Relaxed structures from a DFT study of a free-standing 0.81 nm thick (110) film of NiAl (Pm-3m); 4 atomic layers

They can include metastable forms, forms that only their symmetry keeps from distorting, and reference structures, such as a clean host or a free molecule. Many lattices were held, and may come from another functional.

A film (4 Al and 4 Ni atoms), relaxed in r2SCAN:
8
Lattice="2.8616 0 0 0 4.0469 0 0 0 21.1" pbc="T T F"
Al 1.431 0 7.446
Ni 0 2.023 7.613
Al 1.431 2.023 9.524
Ni 0 0 9.57
Ni 0 2.023 11.53
Al 1.431 0 11.576
Ni 0 0 13.487
Al 1.431 2.023 13.654
